Relaxed structures from a DFT study of these cases:
- ethanol adsorbed on Cu2O(100) with 5.6 bridging OH per nm² (a model of copper's native oxide)
- the reaction EtOH → OEt* + H* (by O-H scission; EtOH = ethanol) on Cu2O(100) with 5.6 bridging OH per nm² (a model of copper's native oxide)
- the reaction OH* + EtOH → OEt* + H2O (EtOH = ethanol) on Cu2O(100) with 5.6 bridging OH per nm² (a model of copper's native oxide)

They can include metastable forms and reference structures, such as a clean host or a free molecule. Learned potentials proposed many of the starting structures, and made any amorphous part.

A slab (C2Cu64H22O41), relaxed in r2SCAN+rVV10 with the first 56 atoms held:
129
Lattice="11.9648 0 0 0 11.9648 0 0 0 27.5" pbc="T T F"
H 2.984 0.804 6.008
H 8.967 0.816 6.012
H 5.975 3.802 6.002
H 11.955 3.81 6.005
H 2.991 6.791 6.003
H 8.97 6.787 6
H -0.001 9.783 6.015
H 5.982 9.79 6.003
O 5.976 2.989 6.521
O 11.957 2.994 6.521
O 2.989 5.976 6.522
O 8.971 5.975 6.521
O 5.98 8.975 6.521
O 11.962 8.967 6.53
O 2.984 11.954 6.526
O 8.966 11.963 6.525
Cu 1.565 0.014 7.71
Cu 4.402 0.014 7.711
Cu 7.549 0.019 7.712
Cu 10.384 0.017 7.71
Cu 1.411 3.013 7.706
Cu 4.558 3.011 7.706
Cu 7.394 3.013 7.707
Cu 10.54 3.014 7.707
Cu 1.57 6.001 7.706
Cu 4.406 5.999 7.708
Cu 7.552 5.999 7.706
Cu 10.388 6.001 7.708
Cu 1.416 8.988 7.714
Cu 4.563 8.997 7.706
Cu 7.397 8.995 7.708
Cu 10.542 8.988 7.713
O 5.975 0.001 8.656
O 2.984 2.988 8.651
O 8.967 2.99 8.653
O 5.98 5.982 8.652
O 11.962 5.983 8.652
O 2.992 8.972 8.655
O 8.968 8.971 8.656
O 11.957 11.963 8.655
Cu 2.983 1.487 9.714
Cu 5.978 1.505 9.71
Cu 8.969 1.488 9.714
Cu 11.958 1.503 9.708
Cu 2.985 4.491 9.708
Cu 5.98 4.481 9.716
Cu 8.97 4.493 9.71
Cu 11.96 4.482 9.714
Cu 2.989 7.469 9.715
Cu 5.978 7.486 9.708
Cu 8.969 7.469 9.718
Cu 11.961 7.485 9.71
Cu 2.986 10.476 9.71
Cu 5.977 10.464 9.718
Cu 8.969 10.476 9.71
Cu 11.958 10.46 9.715
O 5.967 2.99 10.79
O 11.949 2.989 10.786
O 2.98 5.978 10.788
O 8.991 5.978 10.795
O 5.977 8.97 10.792
O 11.959 8.969 10.791
O 3.003 11.963 10.791
O 8.968 11.962 10.788
Cu 1.471 2.98 11.866
Cu 4.475 2.996 11.861
Cu 7.46 2.991 11.859
Cu 10.45 2.986 11.852
Cu 1.502 5.965 11.881
Cu 4.479 5.979 11.853
Cu 7.493 5.977 11.861
Cu 10.48 5.965 11.881
Cu 1.487 8.981 11.862
Cu 4.485 8.987 11.868
Cu 7.474 8.962 11.861
Cu 10.472 8.959 11.871
Cu 10.466 11.941 11.853
Cu 1.519 11.961 11.873
Cu 4.494 11.962 11.868
Cu 7.483 11.961 11.869
O 2.974 2.985 12.921
O 8.955 2.99 12.922
O 5.983 5.978 12.911
O 2.983 9.022 12.928
O 8.972 8.961 12.93
O 0.007 11.927 12.909
O 5.99 11.96 12.939
O 0.014 5.951 12.956
Cu 3.114 1.392 13.826
Cu 11.823 1.539 13.836
Cu 8.972 1.411 13.864
Cu 6.004 1.578 13.873
Cu 6 4.41 13.868
Cu 11.914 4.38 13.908
Cu 3.023 4.567 13.854
Cu 8.97 4.562 13.872
Cu 3.026 7.437 13.852
Cu 8.982 7.389 13.878
Cu 0.021 7.531 13.886
Cu 5.995 7.549 13.861
Cu 0.015 10.37 13.878
Cu 6.015 10.381 13.876
Cu 8.968 10.534 13.876
Cu 3.033 10.589 13.886
O 11.728 2.938 15.022
O 3.023 6.006 15.017
O 3.133 0.029 15.109
O 5.985 2.997 15.063
O 8.934 5.974 15.066
O 5.972 8.96 15.057
O 11.949 8.956 15.064
O 8.915 11.957 15.052
H 3.835 6.006 15.538
H 4.011 11.954 15.513
H 9.711 0.002 15.599
H 6.806 2.999 15.571
H 9.741 5.962 15.597
H 0.787 8.955 15.6
H 6.781 8.95 15.584
H 0.5 2.783 15.655
H 2.094 1.204 16.212
H 3.534 2.988 16.247
O 1.747 1.995 16.66
H 1.803 4.643 16.92
C 2.863 2.78 17.093
C 2.333 4.065 17.68
H 3.436 2.219 17.842
H 3.154 4.678 18.055
H 1.653 3.855 18.507

A slab (C2Cu64H22O41), relaxed in r2SCAN+rVV10 with the first 56 atoms held:
129
Lattice="11.9648 0 0 0 11.9648 0 0 0 27.5" pbc="T T F"
H 2.984 0.804 6.008
H 8.967 0.816 6.012
H 5.975 3.802 6.002
H 11.955 3.81 6.005
H 2.991 6.791 6.003
H 8.97 6.787 6
H -0.001 9.783 6.015
H 5.982 9.79 6.003
O 5.976 2.989 6.521
O 11.957 2.994 6.521
O 2.989 5.976 6.522
O 8.971 5.975 6.521
O 5.98 8.975 6.521
O 11.962 8.967 6.53
O 2.984 11.954 6.526
O 8.966 11.963 6.525
Cu 1.565 0.014 7.71
Cu 4.402 0.014 7.711
Cu 7.549 0.019 7.712
Cu 10.384 0.017 7.71
Cu 1.411 3.013 7.706
Cu 4.558 3.011 7.706
Cu 7.394 3.013 7.707
Cu 10.54 3.014 7.707
Cu 1.57 6.001 7.706
Cu 4.406 5.999 7.708
Cu 7.552 5.999 7.706
Cu 10.388 6.001 7.708
Cu 1.416 8.988 7.714
Cu 4.563 8.997 7.706
Cu 7.397 8.995 7.708
Cu 10.542 8.988 7.713
O 5.975 0.001 8.656
O 2.984 2.988 8.651
O 8.967 2.99 8.653
O 5.98 5.982 8.652
O 11.962 5.983 8.652
O 2.992 8.972 8.655
O 8.968 8.971 8.656
O 11.957 11.963 8.655
Cu 2.983 1.487 9.714
Cu 5.978 1.505 9.71
Cu 8.969 1.488 9.714
Cu 11.958 1.503 9.708
Cu 2.985 4.491 9.708
Cu 5.98 4.481 9.716
Cu 8.97 4.493 9.71
Cu 11.96 4.482 9.714
Cu 2.989 7.469 9.715
Cu 5.978 7.486 9.708
Cu 8.969 7.469 9.718
Cu 11.961 7.485 9.71
Cu 2.986 10.476 9.71
Cu 5.977 10.464 9.718
Cu 8.969 10.476 9.71
Cu 11.958 10.46 9.715
O 5.969 2.99 10.79
O 11.951 2.99 10.786
O 3.006 5.976 10.788
O 8.967 5.978 10.791
O 5.978 8.971 10.792
O 11.959 8.971 10.792
O 2.975 11.961 10.79
O 8.99 11.962 10.794
Cu 1.497 0.004 11.883
Cu 10.477 0.006 11.883
Cu 1.474 2.992 11.865
Cu 4.477 2.977 11.862
Cu 7.463 2.983 11.859
Cu 10.453 2.987 11.853
Cu 1.523 5.974 11.872
Cu 4.494 5.972 11.869
Cu 7.483 5.974 11.874
Cu 10.468 5.994 11.852
Cu 4.488 8.947 11.869
Cu 1.488 8.953 11.862
Cu 7.474 8.974 11.863
Cu 10.472 8.975 11.872
Cu 4.475 11.955 11.854
Cu 7.493 11.957 11.861
O 2.976 2.985 12.922
O 8.959 2.98 12.923
O 0.01 6.006 12.908
O 5.988 5.974 12.943
O 2.984 8.911 12.928
O 8.972 8.976 12.932
O 5.981 11.953 12.909
O 0.009 0.018 12.959
Cu 11.838 4.431 13.84
Cu 3.103 4.58 13.827
Cu 3.012 1.401 13.853
Cu 8.973 1.408 13.874
Cu 6.001 1.556 13.867
Cu 11.926 1.591 13.911
Cu 6.01 4.391 13.877
Cu 8.971 4.558 13.865
Cu 3.031 7.346 13.889
Cu 8.971 7.402 13.877
Cu 0.017 7.562 13.878
Cu 6.015 7.553 13.879
Cu 0.02 10.401 13.888
Cu 5.996 10.385 13.864
Cu 3.019 10.496 13.853
Cu 8.983 10.547 13.881
O 11.745 3.032 15.025
O 3.008 11.928 15.018
O 5.993 2.969 15.062
O 3.123 5.941 15.113
O 8.924 5.978 15.052
O 5.976 8.974 15.06
O 11.951 8.975 15.065
O 8.939 11.961 15.07
H 4 5.977 15.518
H 3.819 11.929 15.541
H 9.747 0.008 15.598
H 6.814 2.963 15.57
H 9.722 5.966 15.595
H 0.79 8.977 15.6
H 6.786 8.983 15.586
H 0.514 3.186 15.663
H 3.501 2.931 16.169
H 2.092 4.755 16.224
O 1.759 3.961 16.676
H 1.78 1.322 16.983
C 2.887 3.164 17.052
C 2.376 1.898 17.694
H 3.516 3.728 17.752
H 3.211 1.273 18.017
H 1.762 2.132 18.566

A slab (C2Cu64H22O41), relaxed in r2SCAN+rVV10 with the first 56 atoms held:
129
Lattice="11.9648 0 0 0 11.9648 0 0 0 27.5" pbc="T T F"
H 2.984 0.804 6.008
H 8.967 0.816 6.012
H 5.975 3.802 6.002
H 11.955 3.81 6.005
H 2.991 6.791 6.003
H 8.97 6.787 6
H -0.001 9.783 6.015
H 5.982 9.79 6.003
O 5.976 2.989 6.521
O 11.957 2.994 6.521
O 2.989 5.976 6.522
O 8.971 5.975 6.521
O 5.98 8.975 6.521
O 11.962 8.967 6.53
O 2.984 11.954 6.526
O 8.966 11.963 6.525
Cu 1.565 0.014 7.71
Cu 4.402 0.014 7.711
Cu 7.549 0.019 7.712
Cu 10.384 0.017 7.71
Cu 1.411 3.013 7.706
Cu 4.558 3.011 7.706
Cu 7.394 3.013 7.707
Cu 10.54 3.014 7.707
Cu 1.57 6.001 7.706
Cu 4.406 5.999 7.708
Cu 7.552 5.999 7.706
Cu 10.388 6.001 7.708
Cu 1.416 8.988 7.714
Cu 4.563 8.997 7.706
Cu 7.397 8.995 7.708
Cu 10.542 8.988 7.713
O 5.975 0.001 8.656
O 2.984 2.988 8.651
O 8.967 2.99 8.653
O 5.98 5.982 8.652
O 11.962 5.983 8.652
O 2.992 8.972 8.655
O 8.968 8.971 8.656
O 11.957 11.963 8.655
Cu 2.983 1.487 9.714
Cu 5.978 1.505 9.71
Cu 8.969 1.488 9.714
Cu 11.958 1.503 9.708
Cu 2.985 4.491 9.708
Cu 5.98 4.481 9.716
Cu 8.97 4.493 9.71
Cu 11.96 4.482 9.714
Cu 2.989 7.469 9.715
Cu 5.978 7.486 9.708
Cu 8.969 7.469 9.718
Cu 11.961 7.485 9.71
Cu 2.986 10.476 9.71
Cu 5.977 10.464 9.718
Cu 8.969 10.476 9.71
Cu 11.958 10.46 9.715
O 0.017 2.99 10.787
O 5.977 2.99 10.79
O 2.973 5.977 10.788
O 8.957 5.977 10.791
O 6.005 8.971 10.794
O 11.955 8.971 10.791
O 2.982 11.962 10.793
O 8.969 11.961 10.79
Cu 1.492 0.014 11.871
Cu 10.46 0.008 11.863
Cu 1.505 2.988 11.868
Cu 4.493 2.987 11.872
Cu 7.477 2.968 11.852
Cu 10.499 2.988 11.872
Cu 1.483 5.986 11.863
Cu 4.466 5.981 11.857
Cu 7.457 5.975 11.855
Cu 10.446 5.971 11.868
Cu 1.491 8.972 11.854
Cu 4.507 8.97 11.861
Cu 7.492 8.957 11.882
Cu 10.476 8.957 11.883
Cu 4.48 11.953 11.861
Cu 7.481 11.953 11.868
O 11.955 0.048 12.932
O 2.999 2.986 12.942
O 8.985 2.956 12.906
O 5.961 5.981 12.922
O 11.948 5.977 12.925
O 2.997 8.971 12.91
O 5.98 11.951 12.927
O 8.989 8.942 12.959
Cu 0.12 4.383 13.829
Cu 8.843 4.531 13.837
Cu 3.023 1.407 13.879
Cu 8.988 1.4 13.875
Cu 0.039 1.616 13.889
Cu 5.983 1.558 13.874
Cu 5.977 4.402 13.865
Cu 3.016 4.57 13.877
Cu 3.01 7.404 13.868
Cu 8.933 7.371 13.911
Cu 0.029 7.559 13.858
Cu 5.98 7.553 13.873
Cu 0.033 10.428 13.856
Cu 5.995 10.38 13.878
Cu 3.006 10.54 13.864
Cu 8.994 10.524 13.887
O 8.748 5.929 15.024
O 0.032 8.997 15.021
O 0.141 3.02 15.113
O 5.931 2.981 15.051
O 2.995 5.991 15.063
O 5.951 8.966 15.067
O 2.983 11.951 15.06
O 8.954 11.951 15.063
H 1.02 2.979 15.514
H 0.847 8.998 15.539
H 6.73 2.994 15.594
H 3.815 5.995 15.574
H 6.76 8.954 15.593
H 3.792 11.943 15.586
H 9.754 11.951 15.602
H 9.484 5.772 15.659
H 11.074 4.205 16.219
H 0.529 6.01 16.227
O 10.726 4.995 16.668
H 10.753 7.642 16.938
C 11.841 5.793 17.085
C 11.306 7.068 17.685
H 0.468 5.235 17.82
H 0.162 7.691 18.046
H 10.644 6.847 18.524

A slab (C2Cu64H22O41), relaxed in r2SCAN+rVV10 with the first 56 atoms held:
129
Lattice="11.9648 0 0 0 11.9648 0 0 0 27.5" pbc="T T F"
H 2.984 0.804 6.008
H 8.967 0.816 6.012
H 5.975 3.802 6.002
H 11.955 3.81 6.005
H 2.991 6.791 6.003
H 8.97 6.787 6
H -0.001 9.783 6.015
H 5.982 9.79 6.003
O 5.976 2.989 6.521
O 11.957 2.994 6.521
O 2.989 5.976 6.522
O 8.971 5.975 6.521
O 5.98 8.975 6.521
O 11.962 8.967 6.53
O 2.984 11.954 6.526
O 8.966 11.963 6.525
Cu 1.565 0.014 7.71
Cu 4.402 0.014 7.711
Cu 7.549 0.019 7.712
Cu 10.384 0.017 7.71
Cu 1.411 3.013 7.706
Cu 4.558 3.011 7.706
Cu 7.394 3.013 7.707
Cu 10.54 3.014 7.707
Cu 1.57 6.001 7.706
Cu 4.406 5.999 7.708
Cu 7.552 5.999 7.706
Cu 10.388 6.001 7.708
Cu 1.416 8.988 7.714
Cu 4.563 8.997 7.706
Cu 7.397 8.995 7.708
Cu 10.542 8.988 7.713
O 5.975 0.001 8.656
O 2.984 2.988 8.651
O 8.967 2.99 8.653
O 5.98 5.982 8.652
O 11.962 5.983 8.652
O 2.992 8.972 8.655
O 8.968 8.971 8.656
O 11.957 11.963 8.655
Cu 2.983 1.487 9.714
Cu 5.978 1.505 9.71
Cu 8.969 1.488 9.714
Cu 11.958 1.503 9.708
Cu 2.985 4.491 9.708
Cu 5.98 4.481 9.716
Cu 8.97 4.493 9.71
Cu 11.96 4.482 9.714
Cu 2.989 7.469 9.715
Cu 5.978 7.486 9.708
Cu 8.969 7.469 9.718
Cu 11.961 7.485 9.71
Cu 2.986 10.476 9.71
Cu 5.977 10.464 9.718
Cu 8.969 10.476 9.71
Cu 11.958 10.46 9.715
O 5.967 2.989 10.789
O 11.958 2.99 10.787
O 3.005 5.977 10.792
O 8.963 5.979 10.792
O 5.981 8.97 10.79
O 11.953 8.97 10.794
O 2.981 11.961 10.79
O 8.987 11.963 10.789
Cu 1.485 2.988 11.859
Cu 4.472 2.985 11.858
Cu 7.46 2.984 11.861
Cu 10.467 2.998 11.859
Cu 1.51 5.978 11.863
Cu 4.493 5.965 11.878
Cu 7.481 5.966 11.881
Cu 10.46 5.977 11.86
Cu 1.487 8.962 11.861
Cu 4.492 8.961 11.866
Cu 7.472 8.978 11.864
Cu 10.464 8.981 11.874
Cu 4.482 11.944 11.852
Cu 1.499 11.959 11.874
Cu 7.504 11.962 11.873
Cu 10.477 11.962 11.868
O 2.978 2.99 12.928
O 8.964 2.99 12.914
O 0.002 5.976 12.915
O 2.99 8.961 12.923
O 8.964 9.012 12.937
O 5.989 11.931 12.907
O 0.005 11.959 12.944
O 5.99 5.954 12.952
Cu 9.088 1.39 13.813
Cu 5.878 1.54 13.846
Cu 8.986 4.578 13.844
Cu 2.996 1.41 13.867
Cu 0.036 1.576 13.881
Cu 0.036 4.409 13.872
Cu 5.959 4.382 13.906
Cu 2.995 4.563 13.875
Cu 3.005 7.392 13.876
Cu 8.99 7.429 13.866
Cu 0.014 7.546 13.867
Cu 6.002 7.535 13.883
Cu 0.033 10.381 13.88
Cu 6 10.375 13.876
Cu 2.992 10.532 13.873
Cu 9.006 10.586 13.885
O 5.805 2.942 15.028
O 8.981 5.999 15.034
O 9.116 0.031 15.101
O 0.038 2.996 15.069
O 2.965 5.979 15.066
O 5.968 8.96 15.061
O 11.957 8.959 15.06
O 2.947 11.953 15.052
H 9.803 5.996 15.541
H 10.002 11.949 15.487
H 0.869 2.997 15.56
H 3.774 5.969 15.593
H 0.801 8.95 15.587
H 6.77 8.956 15.598
H 3.746 11.961 15.594
H 6.553 2.806 15.653
H 9.519 3.144 15.975
H 8.156 1.29 16.249
O 7.846 2.11 16.671
C 8.995 2.928 16.918
H 8.605 3.872 17.303
H 10.35 1.353 17.502
C 9.949 2.288 17.902
H 10.796 2.95 18.092
H 9.449 2.072 18.847

A slab (C2Cu64H22O41), relaxed in r2SCAN+rVV10 with the first 56 atoms held:
129
Lattice="11.9648 0 0 0 11.9648 0 0 0 27.5" pbc="T T F"
H 2.984 0.804 6.008
H 8.967 0.816 6.012
H 5.975 3.802 6.002
H 11.955 3.81 6.005
H 2.991 6.791 6.003
H 8.97 6.787 6
H -0.001 9.783 6.015
H 5.982 9.79 6.003
O 5.976 2.989 6.521
O 11.957 2.994 6.521
O 2.989 5.976 6.522
O 8.971 5.975 6.521
O 5.98 8.975 6.521
O 11.962 8.967 6.53
O 2.984 11.954 6.526
O 8.966 11.963 6.525
Cu 1.565 0.014 7.71
Cu 4.402 0.014 7.711
Cu 7.549 0.019 7.712
Cu 10.384 0.017 7.71
Cu 1.411 3.013 7.706
Cu 4.558 3.011 7.706
Cu 7.394 3.013 7.707
Cu 10.54 3.014 7.707
Cu 1.57 6.001 7.706
Cu 4.406 5.999 7.708
Cu 7.552 5.999 7.706
Cu 10.388 6.001 7.708
Cu 1.416 8.988 7.714
Cu 4.563 8.997 7.706
Cu 7.397 8.995 7.708
Cu 10.542 8.988 7.713
O 5.975 0.001 8.656
O 2.984 2.988 8.651
O 8.967 2.99 8.653
O 5.98 5.982 8.652
O 11.962 5.983 8.652
O 2.992 8.972 8.655
O 8.968 8.971 8.656
O 11.957 11.963 8.655
Cu 2.983 1.487 9.714
Cu 5.978 1.505 9.71
Cu 8.969 1.488 9.714
Cu 11.958 1.503 9.708
Cu 2.985 4.491 9.708
Cu 5.98 4.481 9.716
Cu 8.97 4.493 9.71
Cu 11.96 4.482 9.714
Cu 2.989 7.469 9.715
Cu 5.978 7.486 9.708
Cu 8.969 7.469 9.718
Cu 11.961 7.485 9.71
Cu 2.986 10.476 9.71
Cu 5.977 10.464 9.718
Cu 8.969 10.476 9.71
Cu 11.958 10.46 9.715
O 5.976 2.99 10.794
O 11.96 2.988 10.788
O 3.009 5.977 10.788
O 8.97 5.977 10.791
O 5.964 8.971 10.789
O 11.945 8.969 10.79
O 2.978 11.963 10.79
O 8.995 11.963 10.794
Cu 4.479 -0.001 11.853
Cu 1.487 2.999 11.86
Cu 4.486 3.005 11.87
Cu 7.474 2.981 11.863
Cu 10.474 2.98 11.868
Cu 1.526 5.979 11.871
Cu 4.498 5.98 11.868
Cu 7.486 5.977 11.874
Cu 10.47 5.959 11.853
Cu 1.469 8.962 11.868
Cu 4.473 8.979 11.864
Cu 7.456 8.971 11.86
Cu 10.446 8.967 11.856
Cu 10.481 11.946 11.883
Cu 1.499 11.951 11.881
Cu 7.497 11.962 11.861
O 2.982 3.04 12.93
O 8.974 2.977 12.929
O 0.012 5.949 12.907
O 5.992 5.979 12.943
O 2.972 8.968 12.923
O 8.951 8.971 12.925
O 5.985 11.963 12.908
O 0.013 11.935 12.958
Cu 3.112 7.376 13.829
Cu 11.831 7.524 13.838
Cu 8.986 1.407 13.88
Cu 3.022 1.456 13.855
Cu 0.018 1.553 13.886
Cu 5.995 1.567 13.862
Cu 0.016 4.393 13.875
Cu 6.018 4.4 13.878
Cu 8.975 4.55 13.876
Cu 3.036 4.607 13.889
Cu 8.971 7.392 13.868
Cu 6.005 7.563 13.875
Cu 6 10.396 13.868
Cu 11.925 10.362 13.91
Cu 3.007 10.549 13.859
Cu 8.968 10.543 13.875
O 3.008 0.024 15.019
O 11.736 8.922 15.024
O 5.977 2.978 15.059
O 11.948 2.979 15.063
O 3.137 6.012 15.111
O 8.927 5.972 15.054
O 5.978 8.983 15.064
O 8.938 11.957 15.068
H 3.816 0.02 15.547
H 4.017 5.975 15.512
H 0.788 2.977 15.596
H 6.788 2.967 15.582
H 9.726 5.984 15.596
H 6.795 8.987 15.578
H 9.746 11.943 15.597
H 0.505 8.764 15.66
H 2.106 7.195 16.22
H 3.519 9.008 16.24
O 1.753 7.984 16.667
H 1.763 10.627 16.945
C 2.861 8.785 17.093
C 2.316 10.056 17.694
H 3.452 8.229 17.831
H 3.131 10.683 18.061
H 1.652 9.828 18.529

A slab (C2Cu64H22O41), relaxed in r2SCAN+rVV10 with the first 56 atoms held:
129
Lattice="11.9648 0 0 0 11.9648 0 0 0 27.5" pbc="T T F"
H 2.984 0.804 6.008
H 8.967 0.816 6.012
H 5.975 3.802 6.002
H 11.955 3.81 6.005
H 2.991 6.791 6.003
H 8.97 6.787 6
H -0.001 9.783 6.015
H 5.982 9.79 6.003
O 5.976 2.989 6.521
O 11.957 2.994 6.521
O 2.989 5.976 6.522
O 8.971 5.975 6.521
O 5.98 8.975 6.521
O 11.962 8.967 6.53
O 2.984 11.954 6.526
O 8.966 11.963 6.525
Cu 1.565 0.014 7.71
Cu 4.402 0.014 7.711
Cu 7.549 0.019 7.712
Cu 10.384 0.017 7.71
Cu 1.411 3.013 7.706
Cu 4.558 3.011 7.706
Cu 7.394 3.013 7.707
Cu 10.54 3.014 7.707
Cu 1.57 6.001 7.706
Cu 4.406 5.999 7.708
Cu 7.552 5.999 7.706
Cu 10.388 6.001 7.708
Cu 1.416 8.988 7.714
Cu 4.563 8.997 7.706
Cu 7.397 8.995 7.708
Cu 10.542 8.988 7.713
O 5.975 0.001 8.656
O 2.984 2.988 8.651
O 8.967 2.99 8.653
O 5.98 5.982 8.652
O 11.962 5.983 8.652
O 2.992 8.972 8.655
O 8.968 8.971 8.656
O 11.957 11.963 8.655
Cu 2.983 1.487 9.714
Cu 5.978 1.505 9.71
Cu 8.969 1.488 9.714
Cu 11.958 1.503 9.708
Cu 2.985 4.491 9.708
Cu 5.98 4.481 9.716
Cu 8.97 4.493 9.71
Cu 11.96 4.482 9.714
Cu 2.989 7.469 9.715
Cu 5.978 7.486 9.708
Cu 8.969 7.469 9.718
Cu 11.961 7.485 9.71
Cu 2.986 10.476 9.71
Cu 5.977 10.464 9.718
Cu 8.969 10.476 9.71
Cu 11.958 10.46 9.715
O 5.976 2.99 10.794
O 11.958 2.989 10.787
O 3.008 5.977 10.788
O 8.967 5.977 10.791
O 5.974 8.971 10.789
O 11.951 8.969 10.79
O 2.976 11.963 10.79
O 8.992 11.963 10.793
Cu 1.486 2.998 11.858
Cu 4.485 3 11.87
Cu 7.473 2.981 11.864
Cu 10.472 2.979 11.869
Cu 1.524 5.98 11.872
Cu 4.497 5.981 11.867
Cu 7.484 5.975 11.876
Cu 10.468 5.963 11.854
Cu 1.479 8.966 11.862
Cu 4.483 8.98 11.862
Cu 7.467 8.971 11.859
Cu 10.457 8.965 11.861
Cu 1.498 11.947 11.883
Cu 10.479 11.946 11.882
Cu 4.474 11.962 11.857
Cu 7.495 11.961 11.862
O 5.983 0 12.91
O 2.981 3.032 12.927
O 8.973 2.977 12.93
O 0.01 5.953 12.907
O 5.989 5.977 12.944
O 2.982 8.973 12.918
O 8.96 8.967 12.928
O 0.009 11.932 12.959
Cu 3.106 7.373 13.814
Cu 3.003 10.565 13.842
Cu 8.99 1.405 13.88
Cu 3.004 1.451 13.86
Cu 0.022 1.552 13.884
Cu 5.997 1.566 13.866
Cu 0.018 4.395 13.873
Cu 6.014 4.399 13.881
Cu 8.98 4.549 13.878
Cu 3.025 4.604 13.879
Cu 8.979 7.39 13.87
Cu 11.867 7.523 13.851
Cu 6.017 7.56 13.878
Cu 6.012 10.397 13.867
Cu 11.948 10.36 13.913
Cu 8.98 10.541 13.875
O 2.992 0.024 15.031
O 11.797 8.921 15.037
O 5.974 2.977 15.062
O 11.952 2.98 15.058
O 3.133 6.011 15.099
O 8.936 5.97 15.058
O 6.011 8.984 15.062
O 8.952 11.955 15.068
H 3.81 0.023 15.544
H 4.017 5.961 15.488
H 0.79 2.977 15.594
H 6.785 2.969 15.587
H 9.737 5.981 15.596
H 6.837 8.986 15.563
H 9.762 11.945 15.592
H 0.581 8.785 15.661
H 3.493 9.212 15.984
H 2.199 7.281 16.248
O 1.877 8.092 16.682
C 3.009 8.931 16.932
H 4.455 7.393 17.38
H 2.603 9.842 17.377
C 4.019 8.279 17.85
H 4.837 8.969 18.063
H 3.554 7.98 18.791

A slab (C2Cu64H20O40), relaxed in r2SCAN+rVV10 with the first 56 atoms held:
126
Lattice="11.9648 0 0 0 11.9648 0 0 0 27.5" pbc="T T F"
H 2.984 0.804 6.008
H 8.967 0.816 6.012
H 5.975 3.802 6.002
H 11.955 3.81 6.005
H 2.991 6.791 6.003
H 8.97 6.787 6
H -0.001 9.783 6.015
H 5.982 9.79 6.003
O 5.976 2.989 6.521
O 11.957 2.994 6.521
O 2.989 5.976 6.522
O 8.971 5.975 6.521
O 5.98 8.975 6.521
O 11.962 8.967 6.53
O 2.984 11.954 6.526
O 8.966 11.963 6.525
Cu 1.565 0.014 7.71
Cu 4.402 0.014 7.711
Cu 7.549 0.019 7.712
Cu 10.384 0.017 7.71
Cu 1.411 3.013 7.706
Cu 4.558 3.011 7.706
Cu 7.394 3.013 7.707
Cu 10.54 3.014 7.707
Cu 1.57 6.001 7.706
Cu 4.406 5.999 7.708
Cu 7.552 5.999 7.706
Cu 10.388 6.001 7.708
Cu 1.416 8.988 7.714
Cu 4.563 8.997 7.706
Cu 7.397 8.995 7.708
Cu 10.542 8.988 7.713
O 5.975 0.001 8.656
O 2.984 2.988 8.651
O 8.967 2.99 8.653
O 5.98 5.982 8.652
O 11.962 5.983 8.652
O 2.992 8.972 8.655
O 8.968 8.971 8.656
O 11.957 11.963 8.655
Cu 2.983 1.487 9.714
Cu 5.978 1.505 9.71
Cu 8.969 1.488 9.714
Cu 11.958 1.503 9.708
Cu 2.985 4.491 9.708
Cu 5.98 4.481 9.716
Cu 8.97 4.493 9.71
Cu 11.96 4.482 9.714
Cu 2.989 7.469 9.715
Cu 5.978 7.486 9.708
Cu 8.969 7.469 9.718
Cu 11.961 7.485 9.71
Cu 2.986 10.476 9.71
Cu 5.977 10.464 9.718
Cu 8.969 10.476 9.71
Cu 11.958 10.46 9.715
O 5.984 2.991 10.79
O 11.96 2.989 10.789
O 3.008 5.977 10.787
O 8.963 5.978 10.792
O 5.977 8.97 10.791
O 11.958 8.97 10.792
O 2.977 11.962 10.79
O 8.968 11.962 10.792
Cu 10.461 0.003 11.866
Cu 1.492 2.981 11.858
Cu 4.495 2.986 11.865
Cu 7.475 2.992 11.864
Cu 10.471 2.984 11.869
Cu 1.516 5.966 11.855
Cu 4.496 5.977 11.868
Cu 7.483 5.978 11.881
Cu 10.465 5.963 11.852
Cu 1.477 8.969 11.879
Cu 4.485 8.965 11.866
Cu 7.469 8.969 11.866
Cu 10.47 8.967 11.871
Cu 1.492 11.959 11.871
Cu 4.469 11.959 11.865
Cu 7.479 11.958 11.87
O 11.96 0 12.935
O 2.994 2.975 12.921
O 8.971 2.992 12.933
O 0.009 5.951 12.902
O 5.986 5.977 12.946
O 2.986 8.971 12.929
O 8.968 8.972 12.931
O 5.973 11.961 12.922
Cu 11.948 7.529 13.842
Cu 3.001 1.409 13.877
Cu 8.979 1.414 13.873
Cu 0.016 1.575 13.879
Cu 6.002 1.565 13.875
Cu 0.027 4.393 13.871
Cu 6.008 4.4 13.884
Cu 3.003 4.547 13.867
Cu 9.009 4.564 13.882
Cu 2.998 7.387 13.86
Cu 9.019 7.398 13.879
Cu 5.992 7.557 13.881
Cu 5.976 10.391 13.872
Cu 11.947 10.387 13.871
Cu 3.011 10.547 13.872
Cu 8.995 10.546 13.876
O 2.98 5.969 15.049
O 11.868 8.95 15.021
O 8.962 -0.001 15.063
O 5.985 2.979 15.066
O 11.959 2.988 15.072
O 9.019 5.981 15.069
O 5.955 8.977 15.063
O 2.954 11.96 15.065
H 9.779 0.008 15.577
H 0.807 2.982 15.593
H 6.801 2.976 15.583
H 3.796 5.973 15.565
H 9.851 5.978 15.56
H 6.767 8.983 15.585
H 3.755 11.962 15.604
H 1.819 8.971 15.853
C 0.764 8.921 16.167
H 0.771 6.782 16.383
H 0.56 9.816 16.764
C 0.516 7.667 16.973
H 11.432 7.61 17.274
H 1.135 7.659 17.872
